Relaxed surfaces of Mn3Cr2As3 (I4/mmm)

Miller indices refer to the conventional cell with roughly a = 3.8 Å, c = 18.1 Å. A slab's termination, or an adsorbate's site, needn't be the most stable one. Unless it was free, the lattice is the bulk crystal's, which may come from another functional.

A (001) slab (6 As, 4 Cr and 6 Mn atoms, net moment 9.2 μB), relaxed in r2SCAN with the first 6 atoms held:
16
Lattice="3.817 0 0 0 3.817 0 0 0 30.3824" pbc="T T F"
Mn 0 0 13.956
As 1.908 1.908 13.956
Mn 1.908 1.908 16.427
As 0 0 16.84
Cr 1.908 0 18.599
Cr 0 1.908 18.599
Mn 0 0 7.247
As 1.908 1.908 7.427
Cr 1.908 0 9.262
Cr 0 1.908 9.311
As 0 0 11.058
Mn 1.908 1.908 11.489
As 1.908 1.908 20.326
Mn 0 0 20.859
Mn 1.908 1.908 22.97
As 0 0 23.338
